Relaxed structures: AuSb2F12

In AuSb2F12, a fraction x of the Sb atoms was replaced by Bi. Every composition used one cell of 15 atoms with 2 of these sites, and the atoms and the lattice relaxed.

AuSb2F12 (P-1), relaxed in rev-vdW-DF2 (VASP):
{"group": "P-1", "cell": {"a": 5.146, "b": 5.419, "c": 8.719, "alpha": 76.82, "beta": 88.46, "gamma": 69.19}, "sites": [["Au", "1a", 0, 0, 0], ["F", "2i", 0.1431, 0.2562, 0.2688], ["F", "2i", 0.1677, 0.2818, 0.627], ["F", "2i", 0.1968, 0.2907, 0.9341], ["F", "2i", 0.3038, 0.7414, 0.8735], ["F", "2i", 0.3058, 0.763, 0.5472], ["F", "2i", 0.3763, 0.6826, 0.2303], ["Sb", "2i", 0.2373, 0.53, 0.7256]]}

AuBiSbF12 (P1), relaxed in rev-vdW-DF2 (VASP):
15
Lattice="5.14 0.052 -0.0302 2.0033 5.1262 0.0137 0.276 2.0865 8.6532" pbc="T T T"
Au 5.115 0.073 0.039
F 5.585 3.843 0.6
F 4.172 1.652 1.131
F 3.389 4.011 2.004
F 1.387 1.888 2.318
Sb 4.984 3.033 2.367
F 5.859 4.488 3.197
F 4.23 2.214 3.881
F 3.337 5.067 4.585
F 1.573 2.637 5.342
Bi 2.457 4.237 6.186
F 5.944 5.455 6.214
F 4.139 3.22 6.783
F 3.166 5.708 7.67
F 1.741 3.378 8.11

AuBi2F12 (P-1), relaxed in r2SCAN+D3(BJ) (VASP):
{"group": "P-1", "cell": {"a": 5.117, "b": 5.293, "c": 8.322, "alpha": 98.34, "beta": 98.96, "gamma": 107.46}, "sites": [["Au", "1a", 0, 0, 0], ["Bi", "2i", 0.4989, 0.7099, 0.3421], ["F", "2i", 0.2048, 0.442, 0.7306], ["F", "2i", 0.2182, 0.3793, 0.0884], ["F", "2i", 0.2374, 0.8848, 0.1691], ["F", "2i", 0.2538, 0.9915, 0.8524], ["F", "2i", 0.2672, 0.8716, 0.5252], ["F", "2i", 0.2861, 0.3274, 0.4115]]}

AuBi2F12 (P-1), relaxed in rev-vdW-DF2 (VASP) (doubtful: a reported test of magnetic order or of stability may not show what is said of it):
{"group": "P-1", "cell": {"a": 5.16, "b": 5.336, "c": 8.433, "alpha": 98.57, "beta": 99.07, "gamma": 106.93}, "sites": [["Au", "1a", 0, 0, 0], ["Bi", "2i", 0.4996, 0.7089, 0.3432], ["F", "2i", 0.2014, 0.4394, 0.7302], ["F", "2i", 0.2208, 0.3774, 0.0847], ["F", "2i", 0.2376, 0.8862, 0.1672], ["F", "2i", 0.2489, 0.9811, 0.8519], ["F", "2i", 0.266, 0.8731, 0.5251], ["F", "2i", 0.2855, 0.3281, 0.4112]]}
